Relaxed structures: Au3Pt on amorphous SiO2

The learned potential PET-MAD made the oxide and the electrode by melting and quenching. DFT then relaxed the atoms toward forces of 0.1 eV/Å.

A periodic stack of oxide and electrode (Au56O68Pt18Si34), relaxed in r2SCAN:
176
Lattice="10.5 0 0 0 10.5 0 0 0 26.6103" pbc="T T T"
Si 5.712 1.511 0.011
Si 2.575 7.725 0.092
O 6.846 8.135 0.134
O 2.098 6.178 0.245
O 4.289 2.192 0.302
Si 5.374 8.864 0.303
O 9.345 9.258 0.321
O 8.625 3.606 0.549
Si 3.086 2.972 1.036
Si 8.231 8.324 0.999
O 6.782 1.799 1.179
O 2.174 8.721 1.309
O 9.003 6.96 1.492
Si 8.137 2.509 1.71
O 2.108 1.99 1.858
O 5.029 8.998 1.867
O 9.241 1.355 2.065
O 3.725 4.046 2.079
O 7.707 9.048 2.335
Si 1.91 9.277 2.832
O 0.334 9.775 2.838
Si 6.203 9.167 2.925
Si 9.305 6.574 3.033
O 7.747 3.168 3.152
Si 9.913 0.547 3.336
O 2.69 0.095 3.428
Si 2.065 1.62 3.437
O 0.011 5.506 3.482
O 6.182 0.113 3.616
Si 3.857 4.015 3.702
O 7.93 6.074 3.74
O 2.492 8.035 3.719
O 5.967 7.945 3.919
O 0.536 1.549 3.988
O 5.345 3.597 4.143
O 9.944 7.694 4.094
O 2.874 2.801 4.221
O 3.541 5.521 4.239
O 8.749 0.157 4.432
Si 6.855 3.189 4.521
Si 3.039 6.963 4.81
Si 7.176 0.263 4.901
Si 0.158 6.423 4.896
O 6.918 1.788 5.367
Si 7.911 5.808 5.359
Si 5.887 8.025 5.521
O 7.426 4.29 5.561
O 1.609 6.594 5.573
O 4.264 7.646 5.704
O 9.462 5.935 5.912
O 6.6 9.515 5.863
O 6.871 6.847 6.069
Au 0.752 1.817 8.198
Au 5.29 0.467 8.286
Au 3.888 5.448 8.3
Au 3.367 2.612 8.384
Au 4.622 8.228 8.412
Au 9.315 3.709 8.488
Pt 1.321 4.649 8.52
Au 0.123 9.508 8.46
Au 8.672 0.914 8.561
Au 9.938 6.638 8.62
Au 8.05 8.666 8.616
Pt 2.677 10.298 8.618
Pt 1.991 7.508 8.688
Au 6.802 2.786 9.04
Au 7.465 5.617 9.052
Pt 5.355 4.569 10.374
Au 6.391 7.66 10.495
Pt 6.876 10.414 10.453
Pt 4.76 1.815 10.664
Au 1.764 1.383 10.809
Au 2.692 4.067 10.779
Au 3.717 6.893 10.805
Pt 4.133 9.699 10.774
Pt 1.422 9.132 10.92
Au 0.905 6.391 11.045
Au 10.392 3.756 11.133
Au 9.068 9.029 11.406
Au 9.24 1.285 11.465
Au 8.664 6.275 11.679
Au 7.626 3.722 11.908
Au 5.859 6.08 12.65
Pt 6.616 1.329 12.714
Pt 5.881 9.255 12.743
Au 4.668 3.443 12.809
Pt 3.12 8.588 13.004
Au 3.699 0.807 13.097
Au 2.97 5.735 13.138
Au 0.806 0.318 13.171
Au 1.73 2.989 13.195
Au 0.327 8.093 13.29
Au 0.137 5.285 13.555
Au 7.935 8.013 14.017
Au 8.604 0.11 14.244
Pt 7.933 5.329 14.321
Pt 8.136 2.756 14.518
Au 4.97 7.593 14.837
Au 5.532 2.114 15.143
Au 5.124 4.866 15.108
Au 2.139 7.351 15.328
Au 0.047 1.882 15.424
Pt 6.165 9.966 15.373
Pt 2.253 4.624 15.496
Au 3.326 9.843 15.518
Au 2.788 2.002 15.552
Au 0.402 9.676 15.714
Au 9.772 7.118 15.802
Pt 9.963 4.401 16.024
Pt 6.914 6.674 16.534
Au 7.159 4.025 16.939
Au 7.451 1.294 17.128
Au 4.061 6.133 17.385
Au 7.948 9.056 17.42
Au 4.438 3.438 17.497
Au 4.772 0.732 17.628
Pt 1.27 6.045 17.581
Au 5.295 8.571 17.748
Au 2.058 0.625 17.914
Au 1.621 3.315 17.867
Au 9.88 0.528 18.041
Au 2.618 8.46 18.016
Au 8.862 6.018 18.276
Au 10.432 8.361 18.311
Au 9.323 3.135 18.369
Au 0.336 4.909 19.812
O 3.596 9.955 20.489
O 3.651 2.319 20.61
O 4.945 4.809 20.58
O 8.174 0.669 20.696
O 5.322 7.564 20.752
O 10.278 9.37 20.895
O 6.136 2.529 21.117
Si 4.83 9.083 21.158
O 5.919 10.306 21.189
Si 3.257 0.884 21.259
Si 4.733 3.346 21.289
O 1.646 0.868 21.416
Si 6.824 1.132 21.495
Si 5.234 6.113 21.544
Si 8.918 10.024 21.572
Si 0.697 10.213 21.996
O 7.855 8.969 22.204
O 6.536 5.64 22.474
O 3.955 6.178 22.559
O 9.847 0.318 22.701
O 4.045 0.87 22.709
O 4.302 8.808 22.674
O 4.21 3.639 22.819
O 7.376 1.365 23.013
O 1.509 9.281 23.018
Si 4.449 10.086 23.647
Si 3.9 5.002 23.686
Si 7.272 8.857 23.738
Si 6.609 5.86 24.129
O 6.609 7.468 24.136
O 6.04 9.923 24.055
O 2.473 5.052 24.449
Si 7.735 1.858 24.506
O 8.738 3.129 24.508
O 8.668 8.987 24.534
Si 1.762 9.512 24.601
O 5.191 5.248 24.681
O 3.268 10.133 24.775
O 7.843 5.372 25.096
O 6.312 2.141 25.245
O 0.508 10.354 25.204
O 1.756 8.108 25.359
O 8.525 0.826 25.475
Si 9.446 10.014 25.508
O 10.482 4.867 25.644
Si 8.946 4.263 25.66
Si 1.618 4.969 25.851
O 4.172 7.938 26.344
O 2.127 3.616 26.539
O 5.481 10.414 26.461

A periodic stack of oxide and electrode (Au56O68Pt18Si34), relaxed in r2SCAN:
176
Lattice="10.5 0 0 0 10.5 0 0 0 27.4386" pbc="T T T"
O 1.417 6.448 0.003
O 3.61 0.531 0.155
O 2.668 4.136 0.604
O 5.249 9.046 0.912
O 10.039 8.12 1.106
Si 6.653 8.273 1.068
Si 0.508 6.838 1.3
O 7.795 9.359 1.399
Si 4.228 10.205 1.37
O 10.155 5.478 1.56
O 1.657 1.885 1.908
O 9.997 0.163 1.965
Si 2.424 3.339 2.018
Si 9.27 9.217 2.042
O 2.968 9.411 2.011
O 4.992 0.808 2.281
O 6.503 7.135 2.251
O 9.878 2.88 2.429
Si 0.218 1.474 2.599
O 1.428 7.291 2.57
O 3.814 3.081 2.788
Si 10.383 4.397 2.753
O 1.494 4.274 2.964
O 3.949 7.091 2.959
Si 2.713 8.155 2.997
Si 5.437 7.481 3.422
Si 4.561 1.813 3.461
O 9.052 8.646 3.553
O 5.569 9.116 3.698
O 9.722 5.118 4.007
O 0.478 1.01 4.146
O 5.829 2.463 4.25
O 3.64 0.958 4.481
O 2.608 8.851 4.457
O 8.557 2.489 4.64
O 7.269 4.745 4.922
Si 7.077 3.11 4.988
O 5.688 7.183 5.035
Si 8.829 8.543 5.164
Si 8.784 5.345 5.286
Si 5.829 8.838 5.311
Si 3.189 10.127 5.298
Si 0.355 0.398 5.65
O 8.835 6.951 5.598
O 7.375 9.158 5.665
O 9.984 9.519 5.768
O 4.573 9.578 6.051
O 1.885 0.099 6.163
Si 9.006 2.692 6.249
O 9.396 4.287 6.41
O 10.123 1.571 6.549
O 7.332 2.65 6.592
Au 4.826 5.803 7.504
Au 2.046 6.202 7.605
Au 2.967 3.646 7.786
Au 5.501 2.477 8.021
Au 3.745 0.066 8.842
Pt 6.411 0.013 9.112
Au 6.327 7.829 9.089
Au 8.962 7.773 9.302
Au 3.647 7.88 9.282
Au 1.118 10.26 9.294
Pt 9.001 10.396 9.331
Au 9.144 2.484 9.55
Pt 1.278 2.408 9.626
Au 6.469 5.103 9.628
Au 9.102 5.125 9.567
Pt 1.024 7.613 9.693
Pt 1.191 4.993 9.889
Pt 3.813 5.204 9.95
Pt 3.903 2.476 10.114
Au 6.63 2.414 10.476
Au 4.755 10.109 11.346
Au 7.521 10.018 11.563
Pt 2.235 1.029 11.702
Pt 2.26 8.907 11.728
Au 7.661 7.272 11.794
Au 4.921 7.35 11.757
Au 10.237 10.136 11.858
Pt 2.371 3.708 12.043
Pt 2.322 6.301 12.007
Au 10.277 2.278 12.239
Au 7.713 4.556 12.225
Pt 10.347 7.486 12.159
Pt 10.39 4.895 12.32
Au 4.958 4.66 12.394
Au 4.812 1.993 12.847
Au 7.642 1.876 13.031
Au 5.934 9.45 13.771
Au 3.282 10.286 13.902
Au 8.65 9.24 14.076
Au 1.853 2.257 14.214
Au 6.197 6.6 14.196
Au 3.517 7.429 14.204
Pt 8.907 6.475 14.273
Au 0.863 9.018 14.299
Au 1.075 6.051 14.574
Au 6.289 3.744 14.764
Au 9.222 3.856 14.768
Au 9.76 1.16 14.901
Au 3.522 4.582 14.946
Au 6.952 0.835 15.532
Au 4.252 1.847 15.651
Au 4.483 9.504 16.235
Au 1.64 0.388 16.266
Au 1.114 3.873 16.3
Au 7.096 8.411 16.285
Au 9.841 7.946 16.396
Pt 7.322 5.609 16.581
Pt 4.737 6.677 16.591
Au 2.139 7.755 16.573
Pt 7.714 2.92 17.12
Au 5.172 3.961 17.593
Au 10.216 2.012 17.764
Au 9.605 4.874 17.851
Au 8.062 0.105 18.06
Au 2.767 2.304 18.11
Au 5.507 1.273 18.164
Au 2.675 5.052 18.217
Au 0.188 9.845 18.367
Au 8.34 7.293 18.642
Au 3.03 10.144 18.631
Au 5.738 9.091 18.741
Au 0.604 7.042 18.772
Pt 5.765 6.345 18.907
Au 3.327 7.495 19.118
O 0.24 3.484 20.294
O 6.136 5.94 21.124
O 2.496 2.388 21.171
O 5.005 1.212 21.272
O 0.314 0.905 21.437
Si 0.901 2.414 21.383
O 8.611 4.556 21.45
Si 10.226 4.453 21.536
O 0.09 8.627 21.485
O 4.647 3.854 21.723
Si 3.969 2.406 21.787
O 0.287 5.954 21.847
Si 7.584 5.702 21.934
O 8.428 7.068 22.061
Si 10.035 7.323 22.291
Si 0.221 10.046 22.309
Si 5.292 5.164 22.376
O 0.401 3.404 22.619
Si 4.95 0.539 22.776
O 4.197 9.607 22.86
O 6.721 5.077 23.202
O 1.564 9.925 23.209
O 9.351 10.034 23.215
O 3.927 1.754 23.299
O 4.172 5.851 23.284
O 6.318 0.574 23.63
O 10.175 7.694 23.893
Si 2.925 9.37 23.869
O 2.812 7.809 24.267
Si 9.221 8.923 24.423
O 7.781 8.213 24.642
O 10.453 1.814 24.688
Si 3.858 6.639 24.677
O 5.256 7.322 25.146
O 3.262 10.193 25.201
Si 6.41 0.714 25.259
O 7.879 1.295 25.657
Si 6.523 8.177 25.666
O 9.637 9.845 25.712
Si 9.483 0.987 25.761
O 5.125 1.575 25.767
O 3.206 5.62 25.773
O 2.408 2.059 25.895
Si 0.853 2.499 25.915
O 6.171 9.742 25.882
Si 3.612 1.001 26.073
O 0.951 4.121 26.089
Si 2.07 5.079 26.832
O 10.322 1.722 26.997
O 6.964 7.55 27.093

A periodic stack of oxide and electrode (Au56O68Pt18Si34), relaxed in r2SCAN:
176
Lattice="10.5 0 0 0 10.5 0 0 0 27.7924" pbc="T T T"
Si 2.674 5.732 0.215
Si 1.214 9.972 0.273
O 0.338 2.551 0.352
O 0.62 8.514 0.547
Si 10.489 7.043 0.646
O 1.159 5.926 0.784
O 6.074 8.66 1.185
O 3.528 4.848 1.297
Si 3.571 3.208 1.401
O 1.118 0.391 1.602
Si 0.822 1.982 1.807
O 9.422 7.099 1.841
O 2.204 2.744 2.14
O 4.807 2.533 2.179
O 6.645 0.575 2.351
Si 6.428 9.453 2.543
O 10.193 2.208 2.949
Si 5.879 1.793 3.138
O 7.813 8.805 3.159
Si 8.974 7.657 3.28
O 5.032 9.272 3.376
O 6.785 3.02 3.707
O 8.367 6.379 4.054
O 10.364 8.05 4.082
O 2.781 0.414 4.237
Si 4.263 10.24 4.44
O 5.278 1.029 4.46
Si 10.033 2.658 4.514
O 10.059 4.292 4.542
O 3.321 2.849 4.935
O 4.393 5.331 4.931
O 1.898 6.308 5.065
Si 9.09 5.447 5.157
O 0.795 1.986 5.258
O 8.598 2.27 5.27
Si 7.246 3.253 5.257
Si 0.674 7.373 5.341
Si 2.371 1.574 5.36
Si 4.296 3.863 5.706
O 4.082 9.294 5.724
O 7.833 4.664 5.819
Si 3.229 5.948 5.946
O 5.777 3.22 6.062
O 10.012 6.447 6.071
O 1.412 8.573 6.153
O 2.75 1.156 6.843
Si 2.954 8.749 6.782
O 3.336 4.564 6.881
O 3.487 7.194 6.936
Au 7.85 0.927 8.292
Au 5.216 1.834 8.292
Pt 2.84 10.287 8.428
Au 0.023 10.486 8.383
Au 5.544 9.566 8.542
Au 8.209 8.741 8.721
Au 8.498 6.083 9.141
Au 0.403 7.812 9.284
Au 5.755 6.849 9.365
Au 0.582 5.024 9.545
Au 8.72 3.409 9.613
Au 3.266 4.239 9.748
Au 6.05 4.121 9.789
Au 0.894 2.351 9.889
Au 3.018 6.923 9.937
Au 3.511 1.628 10.46
Au 9.092 0.876 10.713
Pt 6.336 1.424 10.675
Pt 3.725 9.373 10.689
Pt 1.13 10.194 10.857
Au 6.497 9.125 11.098
Au 9.23 8.597 11.376
Au 7.432 6.423 11.677
Au 0.865 6.598 11.813
Au 4.69 5.492 12.019
Au 7.444 3.645 12.319
Au 10.164 3.718 12.269
Au 2.33 3.883 12.447
Au 4.845 2.826 12.683
Pt 4.856 0.168 12.871
Pt 2.358 0.996 12.871
Pt 2.182 8.793 12.859
Au 7.551 0.849 13.033
Pt 10.268 0.95 13.126
Au 4.837 7.958 13.082
Pt 7.495 8.574 13.619
Au 9.593 6.075 13.812
Pt 2.583 6.292 13.826
Pt 10.212 8.815 13.82
Au 6.689 5.812 14.192
Au 9.169 3.027 14.757
Au 1.359 2.879 14.873
Pt 6.477 3.086 14.861
Au 3.798 4.072 15.14
Pt 3.737 1.333 15.154
Pt 3.46 9.18 15.154
Au 6.263 0.248 15.325
Pt 1.159 0.222 15.38
Pt 8.967 0.259 15.44
Au 0.934 5.351 15.896
Au 5.917 8.009 15.925
Au 8.712 8.045 16.046
Au 1.069 8.079 16.067
Au 8.572 5.252 16.279
Au 3.499 6.65 16.312
Au 5.797 5.17 16.72
Pt 5.258 2.461 17.135
Au 7.953 2.239 17.309
Pt 4.34 10.383 17.298
Au 0.132 2.097 17.37
Au 6.984 10.141 18.012
Au 2.706 2.34 18.058
Au 9.648 10.084 18.063
Au 1.804 10.247 18.115
Au 10.202 4.611 18.406
Au 10.085 7.386 18.433
Au 2.395 4.961 18.498
Au 7.326 7.399 18.469
Au 2.31 7.665 18.724
Au 7.489 4.594 18.836
Au 4.82 6.427 19.054
Au 4.866 3.83 19.429
Au 4.737 8.995 19.495
Au 4.979 1.165 19.619
O 7.775 1.803 20.762
O 10.184 2.985 20.971
O 10.281 0.31 21.196
Si 9.342 1.64 21.344
O 0.281 8.115 21.428
O 0.875 5.383 21.629
Si 0.093 4.031 22.134
Si 0.032 9.54 22.212
O 6.21 0.336 22.26
Si 7.164 1.666 22.322
Si 0.868 6.868 22.322
O 2.346 7.311 22.838
O 8.727 1.645 22.872
O 9.272 4.566 22.944
O 9.144 9.411 23.031
O 4.085 9.281 23.145
O 0.941 3.139 23.204
O 1.375 9.71 23.157
O 6.343 2.69 23.299
Si 5.449 10.072 23.504
O 10.382 6.806 23.616
Si 2.622 8.723 23.616
O 6.635 9.076 24.035
Si 9.629 5.507 24.229
Si 8.211 9.445 24.336
O 5.016 0.775 24.516
Si 5.612 2.289 24.718
Si 0.739 3.217 24.818
O 8.181 0.402 25.018
O 0.246 4.735 25.123
O 8.318 5.913 25.069
O 4.526 3.389 25.16
O 2.63 8.467 25.223
O 8.846 8.448 25.413
O 10.122 2.287 25.5
O 2.097 2.717 25.501
O 6.591 2.175 26
Si 3.323 3.433 26.247
Si 8.434 7.1 26.178
Si 7.529 0.928 26.401
O 4.893 8.711 26.494
O 2.832 4.93 26.6
Si 3.321 8.518 26.699
O 0.368 0.21 26.901
Si 10.145 1.656 26.983
O 7.071 7.399 26.965
O 9.652 6.673 27.121
O 6.867 10.154 27.092
O 8.615 1.48 27.44
Si 6.227 8.719 27.385
O 2.728 9.772 27.535
O 3.661 2.678 27.643
O 3.187 7.21 27.639

A periodic stack of oxide and electrode (Au56O68Pt18Si34), relaxed in r2SCAN:
176
Lattice="10.5 0 0 0 10.5 0 0 0 26.8864" pbc="T T T"
Si 7.601 4.182 0.234
O 6.327 5.174 0.204
Si 4.784 5.579 0.483
O 0.326 2.966 0.665
O 8.964 4.926 0.687
O 2.862 2.17 0.78
O 8.941 9.732 0.994
O 7.4 2.96 1.279
O 0.975 5.483 1.258
O 4.629 6.968 1.31
Si 3.629 8.239 1.294
Si 10.314 4.348 1.356
O 4.138 4.416 1.392
Si 3.775 2.929 1.868
O 2.191 7.778 1.877
O 5.118 2.044 2.011
O 10.036 7.55 1.968
Si 0.957 6.805 2.204
O 4.246 9.428 2.191
Si 9.383 8.972 2.35
Si 6.585 2.442 2.572
O 10.035 4.145 2.948
O 2.892 3.087 3.212
O 8.038 8.896 3.245
O 0.029 9.703 3.229
O 7.451 1.286 3.349
O 7.299 6.373 3.645
O 6.313 3.605 3.689
O 0.951 6.253 3.747
O 0.734 1.584 3.81
Si 4.522 9.606 3.757
Si 7.116 7.939 4.137
O 4.956 0.612 4.187
Si 0.124 4.935 4.248
O 5.622 8.513 4.217
Si 1.865 2.617 4.353
Si 0.186 0.212 4.475
O 3.116 9.471 4.553
Si 7.886 1.14 4.934
O 1.135 3.915 5.003
O 9.25 0.381 5.154
O 9.379 5.393 5.181
Si 7.88 5.99 5.155
Si 6.569 3.504 5.29
O 2.695 1.732 5.417
O 7.955 2.67 5.488
O 7.739 7.561 5.638
Si 2.728 0.107 5.679
O 1.134 10.249 5.73
Si 5.269 0.959 5.766
O 6.785 0.386 5.88
O 6.816 4.983 5.866
O 5.366 2.597 5.959
O 4.119 0.145 6.591
Au 0.891 7.514 6.934
Au 7.681 2.919 8.513
Pt 2.28 3.017 8.631
Pt 4.895 2.979 8.613
Au 10.264 4.292 8.559
Au 2.338 5.658 8.64
Au 5.077 5.652 8.617
Au 7.752 5.611 8.814
Au 7.903 8.293 8.825
Au 10.46 9.561 8.768
Pt 10.354 1.707 8.877
Au 2.575 8.316 8.902
Au 5.256 8.291 8.942
Au 2.421 0.456 9.158
Au 10.275 6.861 9.261
Au 7.963 0.413 9.425
Au 5.178 0.46 9.507
Pt 3.624 3.339 10.876
Au 6.271 3.374 10.879
Pt 8.884 2.975 10.97
Pt 0.976 3.092 10.96
Au 4.037 6.11 11.093
Au 1.18 5.808 11.41
Au 9.234 8.371 11.401
Au 4.062 8.91 11.425
Au 6.697 9.293 11.38
Au 10.287 0.52 11.452
Au 8.608 5.714 11.512
Au 1.42 8.585 11.478
Au 2.5 0.899 12.046
Au 5.226 1.081 12.514
Au 8.033 1.089 13.014
Au 6.023 6.426 13.016
Pt 2.315 3.702 13.144
Pt 10.147 3.828 13.104
Pt 4.897 3.806 13.18
Pt 7.513 3.803 13.208
Au 2.888 6.393 13.548
Au 10.147 6.57 13.757
Au 7.974 8.768 13.791
Au 0.053 9.436 13.786
Pt 5.37 9.073 13.879
Au 2.731 9.196 13.9
Au 0.591 1.624 14.346
Au 3.365 1.464 14.775
Au 6.152 1.244 15.2
Au 0.908 4.405 15.436
Au 7.548 6.454 15.384
Pt 6.205 4.033 15.5
Pt 3.593 4.221 15.476
Au 8.828 3.801 15.554
Au 4.662 6.896 15.593
Au 8.852 0.748 15.679
Au 1.481 7.219 15.77
Au 9.437 8.432 16.151
Pt 6.751 9.175 16.213
Pt 4.104 9.621 16.236
Au 1.335 10.124 16.181
Pt 2.101 2.566 17.157
Au 4.789 2.383 17.416
Au 7.591 2.381 17.794
Au 5.054 5.128 17.775
Au 2.311 5.2 17.831
Pt 10.249 3.796 17.88
Au 7.809 5.052 17.976
Au 10.484 1.213 18.191
Au 10.408 6.426 18.201
Au 5.271 7.787 18.23
Au 2.59 7.943 18.207
Au 7.96 7.659 18.446
Au 8.144 10.324 18.412
Au 5.474 0.027 18.479
Au 2.741 0.242 18.471
Pt 0.13 9.072 18.487
O 4.978 4.057 20.074
O 2.691 2.307 21.053
O 10.384 3.339 21.05
O 7.529 3.373 21.057
Si 3.765 3.588 21.12
O 2.458 4.619 21.211
Si 6.112 4.151 21.304
O 9.017 1.158 21.421
O 10.472 9.244 21.371
Si 1.449 3.334 21.547
Si 8.939 2.771 21.643
O 6.436 5.688 21.717
O 8.689 7.083 21.769
Si 9.819 0.025 22.231
O 4.941 3.509 22.313
Si 9.692 8.181 22.386
Si 7.448 6.512 22.671
O 8.892 9.467 23.09
O 8.823 3.04 23.231
O 1.322 3.151 23.151
O 0.362 0.716 23.258
O 6.836 7.808 23.414
O 0.106 7.444 23.499
O 7.99 5.5 23.799
O 2.284 5.394 23.853
Si 1.304 4.213 24.344
O 3.441 7.667 24.318
Si 8.747 4.192 24.359
O 5.141 9.674 24.468
O 10.272 4.606 24.707
Si 6.473 8.701 24.71
Si 0.594 0.331 24.823
O 1.254 9.361 24.863
Si 2.822 6.352 25.017
Si 0.505 7.93 25.006
Si 4.288 8.582 25.34
O 9.695 0.322 25.625
O 7.915 3.632 25.622
O 7.514 9.527 25.58
O 1.516 1.316 25.66
O 1.998 3.76 25.721
O 5.653 7.732 25.747
O 1.462 6.878 25.757
O 9.686 8.156 25.904
O 3.888 5.697 26.022
Si 8.948 9.556 26.278
Si 1.646 2.534 26.697
O 3.468 8.885 26.694

A periodic stack of oxide and electrode (Au56O68Pt18Si34), relaxed in r2SCAN:
176
Lattice="10.5 0 0 0 10.5 0 0 0 27.4891" pbc="T T T"
O 5.793 4.516 0.004
Si 0.822 6.184 0.186
O 1.457 1.896 0.376
Si 0.519 3.239 0.53
O 4.714 8.133 0.628
O 7.473 9.683 0.667
O 1.054 4.721 0.86
O 0.978 9.83 0.892
O 0.361 7.273 1.302
Si 5.703 5.224 1.44
O 6.939 6.344 1.594
O 9.924 2.992 1.713
O 4.214 5.827 1.669
Si 4.05 7.441 1.919
Si 1.078 8.589 1.939
O 6.441 0.886 2.193
O 2.596 8.084 2.2
Si 7.584 10.188 2.165
O 9.07 0.264 2.474
O 6.294 4.406 2.766
O 8.958 5.109 3.028
Si 7.429 5.614 2.999
Si 9.738 3.697 3.162
O 4.921 7.715 3.228
O 7.31 8.991 3.245
O 0.389 9.128 3.325
Si 5.639 1.141 3.548
Si 10.159 0.052 3.673
O 0.855 1.179 3.833
O 4.275 1.962 3.871
O 0.703 3.8 3.893
Si 6.267 8.001 4.044
O 8.852 2.765 4.136
O 5.24 10.161 4.085
O 7.121 6.613 4.232
O 6.703 1.698 4.62
Si 1.055 2.498 4.812
O 9.271 0.288 5.046
Si 3.841 1.825 5.471
Si 9.051 1.865 5.487
O 2.469 2.614 5.556
O 5.707 8.342 5.592
Si 5.131 9.868 5.69
O 3.739 0.231 5.958
O 10.491 2.374 6.038
Si 6.466 1.699 6.23
O 5.042 2.482 6.404
O 6.22 0.141 6.634
O 7.949 2.163 6.665
Au 7.313 7.842 7.881
Au 10.063 8.105 8.358
Au 10.035 0.346 8.687
Au 0.855 5.615 8.665
Au 9.996 3.147 8.907
Au 3.485 5.654 8.996
Au 2.224 8.12 8.958
Au 2.238 0.35 9.14
Au 2.207 3.108 9.113
Au 6.128 5.704 9.297
Au 4.937 8.228 9.266
Au 8.798 5.754 9.42
Au 4.878 3.19 9.53
Au 4.931 0.458 9.555
Au 7.678 0.605 10.002
Au 7.57 3.315 10.082
Pt 8.114 8.482 10.283
Au 0.326 9.227 10.951
Au 0.354 1.579 11.098
Au 0.126 4.372 11.483
Pt 3.106 9.384 11.492
Au 3.083 1.638 11.611
Au 2.904 4.394 11.647
Au 1.654 6.873 11.641
Au 4.31 6.867 11.829
Au 5.917 9.404 11.779
Pt 5.836 1.652 11.939
Pt 9.524 6.834 11.932
Au 5.665 4.348 11.987
Pt 6.922 6.804 12.003
Au 8.554 1.707 12.536
Pt 8.726 9.452 12.742
Au 8.345 4.5 12.998
Au 0.99 10.494 13.389
Au 1.054 2.77 13.621
Au 3.91 0.233 13.871
Au 3.761 3.119 13.993
Au 1.882 5.385 14.104
Au 0.355 7.804 14.067
Au 3.032 8.025 14.052
Au 6.721 0.185 14.239
Pt 8.267 7.101 14.307
Au 5.743 8.123 14.273
Pt 6.433 2.857 14.384
Pt 6.083 5.443 14.444
Au 9.189 2.768 14.988
Pt 9.332 10.397 15.206
Au 2.28 1.593 15.992
Au 9.777 5.312 16.003
Au 1.384 9.55 16.057
Pt 5.016 1.388 16.22
Au 4.356 6.697 16.29
Pt 4.169 9.406 16.293
Au 4.696 4.05 16.412
Pt 1.589 6.86 16.496
Pt 9.506 7.974 16.468
Au 1.677 4.163 16.621
Au 6.943 9.169 16.604
Pt 7.669 1.327 16.806
Au 7.178 6.441 16.802
Au 10.357 2.205 17.383
Au 7.874 3.901 17.373
Pt 9.408 10.242 18.069
Pt 2.925 8.34 18.398
Pt 5.899 2.405 18.547
Au 3.192 2.799 18.548
Au 1.568 0.313 18.55
Au 3.088 5.626 18.551
Au 5.766 5.106 18.833
Au 4.249 0.183 18.884
Au 5.468 7.873 18.943
Au 0.341 8.11 18.851
Au 8.151 7.873 19.016
Au 6.89 10.406 19.142
O 8.895 4.373 20.25
O 0.791 5.689 20.609
O 0.826 2.97 20.668
Si 10.429 4.309 20.891
O 2.015 0.551 21.612
O 2.059 8.17 21.666
Si 8.285 4.702 21.779
Si 1.485 6.606 21.824
Si 1.111 1.912 21.897
O 8.184 6.316 21.926
O 9.145 8.743 21.961
O 10.123 1.181 22.084
O 6.957 3.98 22.341
O 2.621 5.553 22.344
O 9.754 4.257 22.426
Si 1.923 9.627 22.46
Si 9.61 10.196 22.61
Si 9.202 7.295 22.738
O 0.24 6.801 22.82
O 1.892 2.941 22.986
O 4.409 3.727 23.214
O 8.211 0.012 23.335
Si 2.864 4.26 23.327
O 0.503 9.68 23.289
Si 5.979 3.453 23.552
O 2.986 9.818 23.664
O 6.323 1.868 23.801
O 8.75 7.165 24.281
Si 7.61 1.065 24.377
O 8.823 2.105 24.71
O 2.62 5.011 24.789
O 6.335 4.214 24.925
O 2.098 7.79 24.938
Si 2.555 9.362 25.164
Si 2.82 6.444 25.552
O 7.349 0.233 25.745
O 4.396 6.804 25.731
Si 8.923 6.889 25.861
O 1.515 10.383 25.911
O 6.351 8.413 26.103
O 3.894 9.39 26.057
Si 9.155 2.333 26.271
O 7.833 5.778 26.333
Si 6.981 4.404 26.389
O 10.321 6.274 26.409
O 8.85 8.411 26.446
O 10.342 3.388 26.544
Si 4.838 8.163 26.515
Si 7.55 9.362 26.601
O 9.76 0.927 26.917
O 7.819 3.073 26.851
O 2.295 6.46 27.083
Si 0.822 0.487 27.263
